Relaxed structures: Fm-3m Au(100) on Fm-3m ZrN(100)

5 cells of Au(100) on 4 of ZrN(100), with [031] along [011]; the film is strained by −0.4% and −0.4% in the plane and +0.6% along its normal. The learned potential PET-MAD placed the film on the substrate, for up to three pairs of terminations. DFT then relaxed up to 6 Å on each side of the interface, with the rest of the substrate held and the rest of the film rigid, and the same atoms of each slab alone.

The interface (Au30N24Zr24), relaxed in r2SCAN+rVV10:
78
Lattice="6.4773 0 0 0 6.4773 0 0 0 38.4" pbc="T T F"
N 0.004 0.001 6.873
N 3.243 0.001 6.873
N 0.004 3.24 6.873
N 3.243 3.24 6.873
Zr 1.621 1.62 7.076
Zr 4.859 1.62 7.076
Zr 1.621 4.858 7.076
Zr 4.859 4.858 7.076
N 1.621 1.619 9.228
N 4.86 1.619 9.228
N 1.621 4.857 9.228
N 4.86 4.857 9.228
Zr -0.001 3.237 9.261
Zr 3.238 3.237 9.261
Zr -0.001 6.476 9.261
Zr 3.238 6.476 9.261
N 0 0 11.537
N 3.239 0 11.537
Zr 1.619 1.619 11.537
Zr 4.858 1.619 11.537
N 0 3.239 11.537
N 3.239 3.239 11.537
Zr 1.619 4.858 11.537
Zr 4.858 4.858 11.537
Zr 0 0 13.827
Zr 3.239 0 13.827
N 1.619 1.619 13.827
N 4.858 1.619 13.827
Zr 0 3.239 13.827
Zr 3.239 3.239 13.827
N 1.619 4.858 13.827
N 4.858 4.858 13.827
Zr 1.633 1.626 16.117
Zr 4.852 1.632 16.117
Zr 1.629 4.846 16.117
Zr 4.847 4.85 16.117
N 0.001 0 16.199
N 3.24 0 16.216
N 0.002 3.239 16.215
N 3.241 3.239 16.251
N 1.596 1.623 18.306
N 4.859 1.592 18.306
N 1.627 4.884 18.309
N 4.888 4.855 18.31
Zr 6.474 0.002 18.443
Zr 3.235 0.001 18.486
Zr 0.012 3.239 18.485
Zr 3.25 3.236 18.656
Au 2.699 1.314 21.091
Au 5.244 2.653 21.096
Au 1.359 3.854 21.087
Au 3.901 5.199 21.09
Au 0.062 0.019 21.232
Au 4.59 0.667 23.232
Au 0.718 1.972 23.233
Au 3.306 3.257 23.225
Au 5.895 4.541 23.229
Au 2.021 5.844 23.229
Au 0.071 0.017 25.279
Au 2.655 1.316 25.283
Au 5.248 2.603 25.284
Au 1.369 3.911 25.285
Au 3.963 5.196 25.285
Au 4.604 0.663 27.343
Au 0.718 1.959 27.343
Au 3.308 3.254 27.343
Au 5.899 4.549 27.343
Au 2.013 5.845 27.343
Au 0.063 0.006 29.424
Au 2.654 1.301 29.424
Au 5.245 2.597 29.424
Au 1.359 3.892 29.424
Au 3.95 5.188 29.424
Au 4.598 0.654 31.476
Au 0.712 1.95 31.476
Au 3.302 3.245 31.476
Au 5.893 4.541 31.476
Au 2.007 5.836 31.476

The strained slab of Fm-3m Au(100) alone (Au30), relaxed in r2SCAN+rVV10:
30
Lattice="6.4773 0 0 0 6.4773 0 0 0 24" pbc="T T F"
Au 0.076 0.015 6.898
Au 2.667 1.31 6.898
Au 5.258 2.606 6.898
Au 1.372 3.901 6.898
Au 3.962 5.197 6.898
Au 4.61 0.662 8.922
Au 0.724 1.958 8.922
Au 3.314 3.253 8.922
Au 5.905 4.549 8.922
Au 2.019 5.844 8.922
Au 0.076 0.015 10.979
Au 2.667 1.31 10.979
Au 5.258 2.606 10.979
Au 1.371 3.901 10.979
Au 3.962 5.197 10.979
Au 4.61 0.662 13.036
Au 0.724 1.958 13.036
Au 3.315 3.253 13.036
Au 5.906 4.549 13.036
Au 2.019 5.844 13.036
Au 0.07 0.005 15.118
Au 2.66 1.3 15.118
Au 5.251 2.596 15.118
Au 1.365 3.891 15.118
Au 3.956 5.187 15.118
Au 4.604 0.653 17.17
Au 0.718 1.949 17.17
Au 3.309 3.244 17.17
Au 5.899 4.54 17.17
Au 2.013 5.835 17.17
